Relaxed structures: Au(001) on SnO2(110) (rutile structure)

The metal film is strained to fit the substrate, and the learned potential PET-MAD placed it. DFT then relaxed the substrate's upper half and the film's two nearest planes, with the rest of the film rigid.

The substrate's slab alone (48 O and 24 Sn atoms), relaxed in r2SCAN+rVV10:
72
Lattice="0 -6.3949 0 13.4236 -3.1974 0 0 0 28.7698" pbc="T T F"
O 3.355 -6.395 5.5
O 10.067 -6.395 5.5
O 3.355 -3.197 5.5
O 10.067 -3.197 5.5
O 7.956 -7.994 6.657
Sn 10.068 -7.994 6.673
O 12.179 -7.994 6.657
O 1.244 -4.796 6.657
Sn 3.356 -4.796 6.673
O 5.467 -4.796 6.657
O 7.956 -4.796 6.657
Sn 10.068 -4.796 6.673
O 12.179 -4.796 6.657
O 1.244 -1.599 6.657
Sn 3.356 -1.599 6.673
O 5.467 -1.599 6.657
Sn 6.712 -6.395 6.886
Sn 0 -3.198 6.886
Sn 6.712 -3.198 6.886
Sn 0 0 6.886
O 3.356 -6.395 8.12
O 10.068 -6.395 8.12
O 3.356 -3.198 8.12
O 10.068 -3.198 8.12
O 6.712 -6.395 8.879
O 0 -3.197 8.879
O 6.712 -3.197 8.879
O 0 0 8.879
O 8.764 -7.994 10.178
O 11.371 -7.994 10.178
Sn 3.356 -6.395 10.178
Sn 10.068 -6.395 10.178
Sn 0 -4.796 10.178
O 2.052 -4.796 10.178
O 4.66 -4.796 10.178
Sn 6.712 -4.796 10.178
O 8.764 -4.796 10.178
O 11.371 -4.796 10.178
Sn 3.356 -3.197 10.178
Sn 10.068 -3.197 10.178
Sn 0 -1.599 10.178
O 2.052 -1.599 10.178
O 4.66 -1.599 10.178
Sn 6.712 -1.599 10.178
O 6.712 -6.395 11.476
O 0 -3.197 11.476
O 6.712 -3.197 11.476
O 0 0 11.476
O 3.355 -6.395 12.235
O 10.066 -6.395 12.235
O 3.355 -3.197 12.235
O 10.066 -3.197 12.235
Sn 6.71 -6.395 13.468
Sn -0.001 -3.198 13.468
Sn 6.71 -3.197 13.468
Sn -0.001 0 13.468
O 7.955 -7.994 13.698
Sn 10.066 -7.994 13.682
O 12.178 -7.994 13.697
O 1.243 -4.796 13.698
Sn 3.355 -4.796 13.682
O 5.466 -4.796 13.697
O 7.955 -4.796 13.698
Sn 10.066 -4.796 13.682
O 12.178 -4.796 13.697
O 1.243 -1.599 13.698
Sn 3.355 -1.599 13.682
O 5.466 -1.599 13.697
O 3.355 -6.395 14.854
O 10.067 -6.395 14.854
O 3.355 -3.197 14.854
O 10.067 -3.197 14.854

The strained film alone (44 Au atoms), relaxed in r2SCAN+rVV10:
44
Lattice="0 -6.3949 0 13.4236 -3.1974 0 0 0 28.7698" pbc="T T F"
Au 13.258 -9.448 16.542
Au 9.597 -7.995 16.541
Au 12.038 -6.832 16.541
Au 5.936 -6.542 16.541
Au 8.377 -5.379 16.541
Au 2.275 -5.088 16.542
Au 10.817 -4.216 16.542
Au 4.716 -3.926 16.542
Au 7.156 -2.763 16.541
Au 1.055 -2.472 16.542
Au 3.495 -1.31 16.542
Au 11.428 -8.721 18.703
Au 7.767 -7.267 18.703
Au 10.207 -6.105 18.703
Au 4.106 -5.814 18.703
Au 12.648 -4.942 18.703
Au 6.546 -4.651 18.703
Au 0.445 -4.361 18.703
Au 8.987 -3.489 18.703
Au 2.885 -3.198 18.703
Au 5.326 -2.035 18.703
Au 1.665 -0.582 18.703
Au 13.261 -9.444 20.876
Au 9.601 -7.991 20.876
Au 12.041 -6.828 20.876
Au 5.939 -6.537 20.876
Au 8.38 -5.375 20.876
Au 2.279 -5.084 20.876
Au 10.821 -4.212 20.876
Au 4.719 -3.921 20.876
Au 7.16 -2.759 20.876
Au 1.058 -2.468 20.876
Au 3.499 -1.305 20.876
Au 11.431 -8.717 22.926
Au 7.77 -7.264 22.926
Au 10.211 -6.101 22.926
Au 4.109 -5.811 22.926
Au 12.651 -4.939 22.926
Au 6.55 -4.648 22.926
Au 0.448 -4.357 22.926
Au 8.99 -3.485 22.926
Au 2.889 -3.195 22.926
Au 5.329 -2.032 22.926
Au 1.668 -0.579 22.926
